Relaxed structures: Pm-3m K3AuO(110) on Fm-3m BaTe(100)

2 cells of K3AuO(110) on 3 of BaTe(100), with [001] along [011]; the film is strained by +1.5% and −4.3% in the plane and +0.3% along its normal. The learned potential PET-MAD placed the film on the substrate, for up to three pairs of terminations. DFT then relaxed up to 6 Å on each side of the interface, with the rest of the substrate held and the rest of the film rigid, and the same atoms of each slab alone.

The interface (12 Au, 18 Ba, 36 K, 12 O and 18 Te atoms), relaxed in r2SCAN+rVV10:
96
Lattice="4.9642 0 0 0 14.8927 0 0 0 56" pbc="T T F"
Te 0.005 0.005 7.373
Te 0.005 4.969 7.373
Te 0.005 9.933 7.373
Ba 2.488 2.485 7.452
Ba 2.488 7.449 7.452
Ba 2.488 12.414 7.452
Ba 0.006 0.006 10.854
Te 2.486 2.488 10.874
Ba 0.006 4.97 10.854
Te 2.486 7.453 10.874
Ba 0.006 9.934 10.854
Te 2.486 12.417 10.874
Te 0 0 14.376
Ba 2.482 2.482 14.376
Te 0 4.964 14.376
Ba 2.482 7.446 14.376
Te 0 9.928 14.376
Ba 2.482 12.411 14.376
Ba 0 0 17.886
Te 2.482 2.482 17.886
Ba 0 4.964 17.886
Te 2.482 7.446 17.886
Ba 0 9.928 17.886
Te 2.482 12.411 17.886
Te 4.963 0.007 21.301
Ba 2.481 2.54 21.378
Te 4.963 4.966 21.401
Te 4.963 9.933 21.43
Ba 2.481 12.336 21.375
Ba 2.481 7.477 21.493
Ba 4.963 14.823 24.58
Te 2.481 12.566 24.917
Te 2.48 2.374 24.999
Ba 4.962 4.977 25.02
Te 2.48 7.491 25.064
Ba 4.963 10.105 25.253
K 4.962 2.259 27.414
O 4.962 4.759 27.472
K 4.963 7.513 27.511
O 4.964 10.134 27.681
K 2.48 4.864 27.92
K 2.482 10.879 27.909
Au 2.479 0.89 29.214
Au 2.481 7.799 29.495
K 0 9.77 30.363
K 4.962 13.815 30.506
K 4.962 2.529 30.813
K 4.963 6.183 30.796
Au 2.48 11.854 32.341
O 4.963 0.614 32.43
Au 2.481 4.296 32.542
O 0.001 8.046 32.521
K 2.481 0.549 32.569
K 2.483 8.282 32.621
K 0.001 2.483 34.313
K 0.001 6.206 34.313
K 0.001 9.929 34.313
K 0.001 13.653 34.313
Au 2.483 0.622 36.153
O 0.001 4.345 36.153
K 2.483 4.345 36.153
Au 2.483 8.068 36.153
O 0.001 11.791 36.153
K 2.483 11.791 36.153
K 0.001 2.483 37.992
K 0.001 6.206 37.992
K 0.001 9.929 37.992
K 0.001 13.653 37.992
O 0.001 0.622 39.831
K 2.483 0.622 39.831
Au 2.483 4.345 39.831
O 0.001 8.068 39.831
K 2.483 8.068 39.831
Au 2.483 11.791 39.831
K 0.001 2.483 41.67
K 0.001 6.206 41.67
K 0.001 9.929 41.67
K 0.001 13.653 41.67
Au 2.483 0.622 43.51
O 0.001 4.345 43.51
K 2.483 4.345 43.51
Au 2.483 8.068 43.51
O 0.001 11.791 43.51
K 2.483 11.791 43.51
K 0.005 6.36 45.183
K 0.005 13.807 45.183
K 4.962 2.548 45.457
K 4.962 9.995 45.457
Au 2.478 4.535 46.976
Au 2.478 11.982 46.976
O 0.002 0.5 47.222
O 0.002 7.946 47.222
K 2.486 1.119 47.413
K 2.486 8.565 47.413
K 4.962 5.966 48.62
K 4.962 13.412 48.62

The strained slab of Pm-3m K3AuO(110) alone (12 Au, 36 K and 12 O atoms), relaxed in r2SCAN+rVV10:
60
Lattice="4.9642 0 0 0 14.8927 0 0 0 34.56" pbc="T T F"
K 0.004 2.226 6.704
K 0.003 9.67 6.708
K 2.488 4.891 7.822
K 2.488 12.339 7.814
O 0.006 4.237 8.029
O 0.006 11.684 8.028
Au 2.487 0.853 8.335
Au 2.486 8.298 8.338
K 0.006 6.315 9.781
K 0.009 13.759 9.783
K 0.004 2.695 10.089
K 0.006 10.141 10.089
O 0.007 0.637 11.728
O 0.008 8.083 11.727
K 2.49 0.655 11.798
Au 2.487 4.458 11.789
K 2.49 8.098 11.804
Au 2.487 11.904 11.791
K 0.009 2.511 13.584
K 0.009 6.234 13.584
K 0.009 9.957 13.584
K 0.009 13.68 13.584
Au 2.491 0.649 15.423
O 0.009 4.372 15.423
K 2.491 4.372 15.423
Au 2.491 8.096 15.423
O 0.009 11.819 15.423
K 2.491 11.819 15.423
K 0.009 2.511 17.262
K 0.009 6.234 17.262
K 0.009 9.957 17.262
K 0.009 13.68 17.262
O 0.009 0.649 19.102
K 2.491 0.649 19.102
Au 2.491 4.372 19.102
O 0.009 8.096 19.102
K 2.491 8.096 19.102
Au 2.491 11.819 19.102
K 0.009 2.511 20.941
K 0.009 6.234 20.941
K 0.009 9.957 20.941
K 0.009 13.68 20.941
Au 2.491 0.649 22.78
O 0.009 4.372 22.78
K 2.491 4.372 22.78
Au 2.491 8.096 22.78
O 0.009 11.819 22.78
K 2.491 11.819 22.78
K 0.013 6.388 24.454
K 0.013 13.834 24.454
K 0.006 2.576 24.728
K 0.006 10.022 24.728
Au 2.486 4.563 26.247
Au 2.486 12.009 26.247
O 0.01 0.528 26.493
O 0.01 7.974 26.493
K 2.494 1.147 26.684
K 2.494 8.593 26.684
K 0.006 5.994 27.89
K 0.006 13.44 27.89
